Relaxed structures: Pnma TiSi(001) on P21/m HfSe3(001)

5 cells of TiSi(001) on 6 of HfSe3(001), with [100] along [1-10]; the film is strained by +2.0% and −0.1% in the plane and −0.3% along its normal. The learned potential PET-MAD placed the film on the substrate, for up to three pairs of terminations. DFT then relaxed up to 6 Å on each side of the interface, with the rest of the substrate held and the rest of the film rigid, and the same atoms of each slab alone.

The interface (36 Hf, 108 Se, 50 Si and 50 Ti atoms), relaxed in r2SCAN+rVV10:
244
Lattice="3.723 5.3766 0 -14.8921 10.7531 0 0 0 51.84" pbc="T T F"
Se -2.799 2.143 6.841
Se 0.925 2.143 6.841
Se -6.514 5.163 6.82
Se -2.791 5.163 6.82
Se 0.932 5.163 6.82
Se -10.245 7.519 6.841
Se -6.521 7.519 6.841
Se -2.799 7.519 6.841
Se -13.96 10.54 6.82
Se -10.237 10.54 6.82
Se -6.514 10.54 6.82
Se -10.245 12.896 6.841
Hf -0.933 0.96 8.441
Hf -8.38 6.336 8.441
Hf -4.657 6.336 8.441
Hf -0.933 6.336 8.441
Hf -12.103 11.713 8.441
Hf -8.38 11.713 8.441
Se -4.654 3.65 9.431
Se -0.931 3.65 9.431
Se -12.1 9.026 9.431
Se -8.377 9.026 9.431
Se -4.654 9.026 9.431
Se -12.1 14.403 9.431
Se -6.516 6.333 10.411
Se -2.793 6.333 10.411
Se 0.93 6.333 10.411
Se -13.963 11.709 10.411
Se -10.239 11.709 10.411
Se -6.516 11.709 10.411
Hf -2.792 3.645 11.398
Hf 0.931 3.645 11.398
Hf -10.238 9.022 11.398
Hf -6.515 9.022 11.398
Hf -2.792 9.022 11.398
Hf -10.238 14.398 11.398
Se -0.931 2.452 12.996
Se -4.654 4.816 13.028
Se -0.931 4.816 13.028
Se 2.792 4.816 13.028
Se -8.377 7.828 12.996
Se -4.654 7.828 12.996
Se -0.931 7.828 12.996
Se -12.1 10.193 13.028
Se -8.377 10.193 13.028
Se -4.654 10.193 13.028
Se -12.1 13.205 12.996
Se -8.377 13.205 12.996
Se -6.515 6.39 16.238
Se -2.792 6.39 16.238
Se 0.931 6.39 16.238
Se -13.961 11.767 16.238
Se -10.238 11.767 16.238
Se -6.515 11.767 16.238
Se -2.792 3.378 16.27
Se 0.931 3.378 16.27
Se -10.238 8.754 16.27
Se -6.515 8.754 16.27
Se -2.792 8.754 16.27
Se -10.238 14.131 16.27
Hf -0.931 2.184 17.868
Hf -8.377 7.561 17.868
Hf -4.654 7.561 17.868
Hf -0.931 7.561 17.868
Hf -12.1 12.937 17.868
Hf -8.377 12.937 17.868
Se -4.654 4.875 18.847
Se -0.931 4.875 18.847
Se 2.792 4.875 18.847
Se -12.1 10.252 18.847
Se -8.377 10.252 18.847
Se -4.654 10.252 18.847
Se -2.792 2.185 19.834
Se 0.931 2.185 19.834
Se -10.238 7.561 19.834
Se -6.515 7.561 19.834
Se -2.792 7.561 19.834
Se -10.238 12.938 19.834
Hf -6.515 4.876 20.813
Hf -2.792 4.876 20.813
Hf 0.931 4.876 20.813
Hf -13.961 10.253 20.813
Hf -10.238 10.253 20.813
Hf -6.515 10.253 20.813
Se -4.654 3.683 22.411
Se -0.931 3.683 22.411
Se -4.654 6.047 22.443
Se -0.931 6.047 22.443
Se 2.792 6.047 22.443
Se -12.1 9.059 22.411
Se -8.377 9.059 22.411
Se -4.654 9.059 22.411
Se -12.1 11.423 22.443
Se -8.377 11.423 22.443
Se -4.654 11.423 22.443
Se -12.1 14.436 22.411
Se -2.792 2.244 25.654
Se 0.931 2.244 25.654
Se -2.792 4.609 25.686
Se 0.931 4.609 25.686
Se -10.238 7.621 25.654
Se -6.515 7.621 25.654
Se -2.792 7.621 25.654
Se -10.238 9.985 25.686
Se -6.515 9.985 25.686
Se -2.792 9.985 25.686
Se -10.238 12.998 25.654
Se -10.238 15.362 25.686
Hf -4.654 3.415 27.283
Hf -0.931 3.415 27.283
Hf -12.1 8.792 27.283
Hf -8.377 8.792 27.283
Hf -4.654 8.792 27.283
Hf -12.1 14.168 27.283
Se -0.934 0.711 28.327
Se -8.379 6.096 28.263
Se -4.622 6.109 28.263
Se -0.91 6.103 28.306
Se -12.103 11.462 28.308
Se -8.394 11.494 28.286
Se -6.498 8.792 29.216
Se -2.792 8.802 29.219
Se -2.756 3.42 29.27
Se 0.906 3.398 29.271
Se -10.263 8.781 29.258
Se -10.236 14.141 29.254
Hf -6.494 6.105 30.212
Hf -2.791 6.112 30.247
Hf -6.501 11.503 30.211
Hf 0.927 6.13 30.289
Hf -13.947 11.407 30.276
Hf -10.231 11.425 30.276
Se -8.29 10.08 31.629
Se -4.649 4.787 31.742
Se -8.378 7.38 31.749
Se -4.651 7.436 31.697
Se -0.969 7.629 31.739
Se -12.059 12.784 31.705
Se 2.747 4.759 31.808
Se -4.606 10.275 31.835
Se -0.92 1.848 31.949
Se -12.167 10.061 31.941
Se -8.447 12.85 31.939
Se -0.874 4.776 31.982
Ti -1.635 6.594 34.028
Ti -7.712 10.951 34.016
Ti -10.527 13.008 34.023
Ti 1.27 4.518 34.075
Ti -4.715 8.77 34.074
Si -7.142 8.428 34.229
Si -1.26 4.071 34.331
Si -4.166 6.294 34.302
Si -10.116 10.533 34.302
Si -13.064 12.772 34.253
Si 0.688 6.853 35.111
Si -2.323 8.983 35.056
Si -5.298 11.135 35.098
Si -11.228 15.393 35.089
Ti -0.463 1.868 35.185
Ti -12.421 10.497 35.209
Si -8.214 13.292 35.154
Ti -3.525 4.101 35.315
Ti -6.449 6.236 35.337
Ti -9.407 8.348 35.327
Ti -0.648 4.931 36.628
Si 1.877 5.324 36.581
Si -1.123 7.482 36.576
Ti -6.62 9.208 36.635
Si -4.098 9.623 36.588
Ti -9.581 11.372 36.643
Si -7.069 11.757 36.618
Ti -12.556 13.517 36.633
Si -10.04 13.917 36.592
Ti -3.632 7.078 36.659
Si -0.013 2.607 37.65
Ti -2.545 2.19 37.73
Ti -5.519 4.343 37.725
Si -2.985 4.766 37.692
Ti -8.494 6.486 37.738
Si -5.967 6.917 37.705
Ti -11.471 8.632 37.748
Si -8.949 9.061 37.7
Ti -14.451 10.784 37.725
Si -11.928 11.203 37.656
Ti 1.357 4.577 39.017
Ti -1.618 6.729 39.022
Ti -4.599 8.875 39.028
Ti -7.582 11.024 39.039
Ti -10.561 13.178 39.024
Si -1.178 4.142 39.124
Si -4.156 6.293 39.124
Si -7.135 8.444 39.124
Si -10.113 10.594 39.124
Si -13.092 12.745 39.124
Ti -0.512 1.884 40.249
Ti -3.491 4.034 40.249
Ti -6.469 6.185 40.249
Si 0.684 6.831 40.171
Ti -9.448 8.335 40.249
Si -2.295 8.981 40.171
Ti -12.426 10.486 40.249
Si -5.273 11.132 40.171
Si -8.252 13.283 40.171
Si -11.23 15.433 40.171
Ti -0.679 4.873 41.54
Ti -3.657 7.024 41.54
Ti -6.636 9.175 41.54
Ti -9.614 11.325 41.54
Ti -12.593 13.476 41.54
Si 1.845 5.292 41.585
Si -1.133 7.442 41.585
Si -4.112 9.593 41.585
Si -7.09 11.744 41.585
Si -10.069 13.894 41.585
Ti -2.533 2.194 42.685
Si -0.007 2.618 42.654
Ti -5.512 4.345 42.685
Si -2.985 4.768 42.654
Ti -8.49 6.495 42.685
Si -5.964 6.919 42.654
Ti -11.469 8.646 42.685
Si -8.942 9.069 42.654
Ti -14.447 10.797 42.685
Si -11.921 11.22 42.654
Ti 1.361 4.604 43.983
Ti -1.617 6.754 43.983
Ti -4.596 8.905 43.983
Ti -7.574 11.056 43.983
Ti -10.553 13.206 43.983
Si -1.171 4.16 44.198
Si -4.15 6.311 44.198
Si -7.128 8.461 44.198
Si -10.107 10.612 44.198
Si -13.085 12.762 44.198
Ti -0.626 1.719 45.024
Ti -3.604 3.869 45.024
Ti -6.582 6.02 45.024
Ti -9.561 8.171 45.024
Ti -12.539 10.321 45.024
Si 0.639 6.788 45.122
Si -2.339 8.938 45.122
Si -5.318 11.089 45.122
Si -8.296 13.24 45.122
Si -11.275 15.39 45.122

The strained slab of Pnma TiSi(001) alone (50 Si and 50 Ti atoms), relaxed in r2SCAN+rVV10:
100
Lattice="3.723 5.3766 0 -14.8921 10.7531 0 0 0 24" pbc="T T F"
Si -1.214 4.073 6.496
Si -4.192 6.224 6.496
Si -7.171 8.374 6.496
Si -10.149 10.525 6.496
Si -13.128 12.676 6.496
Ti 1.241 4.37 6.59
Ti -1.738 6.521 6.59
Ti -4.716 8.671 6.59
Ti -7.695 10.822 6.59
Ti -10.673 12.973 6.59
Si 0.68 6.79 7.417
Si -2.298 8.94 7.417
Si -5.277 11.091 7.417
Si -8.255 13.242 7.417
Si -11.233 15.392 7.417
Ti -0.484 1.899 7.663
Ti -3.462 4.05 7.663
Ti -6.441 6.201 7.663
Ti -9.419 8.351 7.663
Ti -12.397 10.502 7.663
Ti -0.66 4.867 8.951
Si 1.87 5.289 8.975
Ti -3.638 7.018 8.951
Si -1.109 7.44 8.975
Ti -6.617 9.169 8.951
Si -4.087 9.591 8.975
Ti -9.595 11.319 8.951
Si -7.066 11.741 8.975
Ti -12.574 13.47 8.951
Si -10.044 13.892 8.975
Ti -2.528 2.167 10.076
Si -0.002 2.589 10.051
Ti -5.506 4.317 10.076
Si -2.98 4.739 10.051
Ti -8.485 6.468 10.076
Si -5.959 6.89 10.051
Ti -11.463 8.619 10.076
Si -8.937 9.04 10.051
Ti -14.441 10.769 10.076
Si -11.916 11.191 10.051
Ti 1.363 4.554 11.396
Ti -1.615 6.705 11.396
Ti -4.594 8.856 11.396
Ti -7.572 11.006 11.396
Ti -10.55 13.157 11.396
Si -1.164 4.129 11.477
Si -4.143 6.28 11.477
Si -7.121 8.43 11.477
Si -10.1 10.581 11.477
Si -13.078 12.732 11.477
Si 0.697 6.818 12.524
Si -2.281 8.968 12.524
Si -5.26 11.119 12.524
Si -8.238 13.27 12.524
Si -11.217 15.42 12.524
Ti -0.499 1.87 12.602
Ti -3.478 4.021 12.602
Ti -6.456 6.172 12.602
Ti -9.434 8.322 12.602
Ti -12.413 10.473 12.602
Ti -0.666 4.86 13.893
Si 1.858 5.279 13.938
Ti -3.644 7.011 13.893
Si -1.12 7.429 13.938
Ti -6.622 9.161 13.893
Si -4.098 9.58 13.938
Ti -9.601 11.312 13.893
Si -7.077 11.73 13.938
Ti -12.579 13.463 13.893
Si -10.055 13.881 13.938
Ti -2.52 2.181 15.038
Si 0.006 2.604 15.007
Ti -5.498 4.332 15.038
Si -2.972 4.755 15.007
Ti -8.477 6.482 15.038
Si -5.95 6.906 15.007
Ti -11.455 8.633 15.038
Si -8.929 9.056 15.007
Ti -14.434 10.783 15.038
Si -11.907 11.207 15.007
Ti 1.374 4.59 16.335
Ti -1.604 6.741 16.335
Ti -4.583 8.892 16.335
Ti -7.561 11.042 16.335
Ti -10.539 13.193 16.335
Si -1.158 4.147 16.55
Si -4.136 6.297 16.55
Si -7.115 8.448 16.55
Si -10.093 10.599 16.55
Si -13.072 12.749 16.55
Ti -0.612 1.705 17.377
Ti -3.591 3.856 17.377
Ti -6.569 6.007 17.377
Ti -9.548 8.157 17.377
Ti -12.526 10.308 17.377
Si 0.652 6.775 17.474
Si -2.326 8.925 17.474
Si -5.304 11.076 17.474
Si -8.283 13.226 17.474
Si -11.261 15.377 17.474
